Relaxed structures: Cmc21 SrBi2Ta2O9(100) on Fm-3m NaCl(100)

1 cell of SrBi2Ta2O9(100) on 2 of NaCl(100), with [010] along [001]; the film is strained by +0.6% and +0.3% in the plane and −0.2% along its normal. The learned potential PET-MAD placed the film on the substrate, for up to three pairs of terminations. DFT then relaxed up to 6 Å on each side of the interface, with the rest of the substrate held and the rest of the film rigid, and the same atoms of each slab alone.

The interface (8 Bi, 14 Cl, 14 Na, 36 O, 4 Sr and 8 Ta atoms), relaxed in r2SCAN+rVV10:
84
Lattice="3.9255 3.9255 0 -3.9255 3.9255 0 0 0 57.6" pbc="T T F"
Cl -1.96 1.96 7.011
Cl -1.96 5.886 7.011
Na -3.922 3.925 7.118
Na 0.003 3.925 7.118
Na -1.952 1.968 9.825
Na -1.952 5.893 9.825
Cl -3.923 3.925 9.857
Cl 0.002 3.925 9.857
Na 0 0 12.624
Cl -1.963 1.963 12.624
Cl 1.963 1.963 12.624
Na 0 3.926 12.624
Cl 0 0 15.399
Na -1.963 1.963 15.399
Na 1.963 1.963 15.399
Cl 0 3.926 15.399
Na 0 0 18.175
Cl -1.963 1.963 18.175
Cl 1.963 1.963 18.175
Na 0 3.926 18.175
Cl 0.027 0.033 20.96
Na 1.992 1.996 20.957
Cl -0.038 3.893 20.96
Na 1.925 5.854 20.955
Na 0.105 0.114 23.743
Cl 2.09 2.123 23.749
Na -0.124 3.812 23.744
Cl 1.794 5.75 23.746
O 0.184 0.948 25.859
O -0.964 3.728 25.858
Bi -1.407 1.944 26.775
Bi -1.96 5.315 26.782
O 0.191 2.712 28.137
O -2.727 3.713 28.137
O 2.616 3.191 29.801
O 0.714 5.215 29.813
Ta 0.606 3.245 29.9
Ta -3.265 3.3 29.901
O 0.613 1.277 30.378
O -1.296 3.292 30.384
O 0.85 3.375 31.966
Sr -1.344 5.267 31.967
Sr 2.569 5.252 31.967
O 0.512 6.995 31.966
O 0.559 1.274 33.681
O -1.295 3.335 33.668
O 0.797 5.205 34.047
O 2.624 3.094 34.065
Ta -3.281 3.282 34.059
Ta 0.63 3.269 34.057
O 0.445 2.967 35.906
O -2.965 3.443 35.904
Bi -1.41 1.689 36.894
Bi -1.654 5.37 36.913
O 2.447 3.357 38.112
O 0.57 5.417 38.109
O 0.485 1.396 38.176
O -1.393 3.453 38.178
Bi 0.548 3.655 39.395
Bi 0.309 7.33 39.374
O 2.406 4.933 40.379
O -0.998 5.404 40.381
O 0.661 1.132 42.218
O -1.164 3.243 42.239
Ta -1.319 5.245 42.227
Ta 2.592 5.232 42.228
O 2.522 3.237 42.603
O 0.668 5.298 42.617
O -1.113 1.413 44.319
Sr 0.606 3.289 44.32
O -1.45 5.032 44.318
Sr 0.618 7.229 44.32
O 2.574 3.241 45.94
O 0.664 5.254 45.933
O 0.657 1.222 46.447
O -1.247 3.248 46.433
Ta 2.581 5.214 46.386
Ta -1.307 5.254 46.384
O 2.21 4.778 48.188
O -0.865 5.621 48.186
Bi 0.759 3.791 49.485
Bi 0.117 7.075 49.487
O 2.331 3.078 50.59
O 0.825 5.499 50.593

The strained slab of Cmc21 SrBi2Ta2O9(100) alone (8 Bi, 36 O, 4 Sr and 8 Ta atoms), relaxed in r2SCAN+rVV10:
56
Lattice="3.9255 3.9255 0 -3.9255 3.9255 0 0 0 38.4" pbc="T T F"
O 0.372 1.125 6.759
O -1.154 3.523 6.756
Bi -1.841 5.115 7.847
Bi -1.217 1.816 7.85
O 0.238 2.8 9.159
O -2.818 3.659 9.16
O 2.614 3.191 10.889
O 0.71 5.213 10.901
Ta 0.613 3.25 10.955
Ta -3.274 3.29 10.957
O 0.609 1.28 11.405
O -1.303 3.293 11.412
O 0.846 3.376 13.024
Sr -1.348 5.267 13.025
Sr 2.565 5.252 13.024
O 0.508 6.995 13.023
O 0.555 1.274 14.739
O -1.299 3.335 14.726
O 2.62 3.094 15.123
Ta 0.626 3.27 15.115
O 0.793 5.206 15.105
Ta 0.64 7.208 15.117
O 0.441 2.968 16.964
O -2.969 3.443 16.962
Bi -1.414 1.689 17.952
Bi -1.658 5.371 17.971
O 0.481 1.396 19.233
O 2.443 3.358 19.17
O -1.397 3.453 19.235
O 0.566 5.417 19.166
Bi 0.305 7.33 20.432
Bi 0.544 3.655 20.453
O 2.402 4.933 21.437
O -1.002 5.404 21.439
O 0.657 1.132 23.276
O -1.168 3.244 23.296
Ta -1.323 5.245 23.284
Ta 2.588 5.233 23.286
O 2.518 3.237 23.661
O 0.664 5.298 23.674
O -1.117 1.413 25.376
Sr 0.602 3.289 25.377
O -1.454 5.033 25.376
Sr 0.614 7.23 25.378
O 2.571 3.242 26.997
O 0.66 5.254 26.991
Ta 2.577 5.214 27.444
Ta -1.311 5.254 27.442
O 0.653 1.222 27.505
O -1.251 3.248 27.491
O 2.206 4.778 29.246
O -0.869 5.621 29.244
Bi 0.755 3.792 30.542
Bi 0.113 7.075 30.545
O 2.327 3.079 31.648
O 0.821 5.499 31.651
